Relaxed crystal structures

MnPtSn (F-43m), relaxed in PBE:
{"group": "F-43m", "cell": {"a": 6.216}, "sites": [["Mn", "4a", 0, 0, 0], ["Sn", "4b", 0.5, 0.5, 0.5], ["Pt", "4c", 0.25, 0.25, 0.25]]}

MnPtAs (F-43m), relaxed in PBE:
{"group": "F-43m", "cell": {"a": 6.009}, "sites": [["Mn", "4a", 0, 0, 0], ["As", "4b", 0.5, 0.5, 0.5], ["Pt", "4c", 0.25, 0.25, 0.25]]}

Mn4Pt3Sb4 (P-43m), relaxed in PBE:
{"group": "P-43m", "cell": {"a": 6.099}, "sites": [["Pt", "3c", 0, 0.5, 0.5], ["Mn", "4e", 0.2392, 0.2392, 0.2392], ["Sb", "4e", 0.7658, 0.7658, 0.7658]]}

MnPtSi (Pnma), relaxed in PBE:
{"group": "Pnma", "cell": {"a": 6.22, "b": 3.746, "c": 7.334}, "sites": [["Mn", "4c", 0.029, 0.25, 0.6665], ["Pt", "4c", 0.1504, 0.25, 0.0699], ["Si", "4c", 0.7521, 0.25, 0.1222]]}

Mn5Pt3Sb4 (P-43m), relaxed in PBE:
{"group": "P-43m", "cell": {"a": 6.17}, "sites": [["Mn", "1a", 0, 0, 0], ["Pt", "3c", 0, 0.5, 0.5], ["Mn", "4e", 0.2439, 0.2439, 0.2439], ["Sb", "4e", 0.7555, 0.7555, 0.7555]]}

CsMnPt2 (I-42d), relaxed in PBE:
{"group": "I-42d", "cell": {"a": 7.789, "c": 7.402}, "sites": [["Mn", "4a", 0, 0, 0], ["Cs", "4b", 0, 0, 0.5], ["Pt", "8d", 0.1373, 0.25, 0.125]]}

Mn2PtSn (I-4m2), relaxed in PBE:
{"group": "I-4m2", "cell": {"a": 4.059, "c": 7.674}, "sites": [["Sn", "2a", 0, 0, 0], ["Mn", "2b", 0, 0, 0.5], ["Mn", "2c", 0, 0.5, 0.25], ["Pt", "2d", 0, 0.5, 0.75]]}

Mn5Pt4Sb4 (P-43m), relaxed in PBE:
{"group": "P-43m", "cell": {"a": 6.29}, "sites": [["Mn", "1a", 0, 0, 0], ["Pt", "1b", 0.5, 0.5, 0.5], ["Pt", "3d", 0.5, 0, 0], ["Mn", "4e", 0.2531, 0.2531, 0.2531], ["Sb", "4e", 0.7458, 0.7458, 0.7458]]}
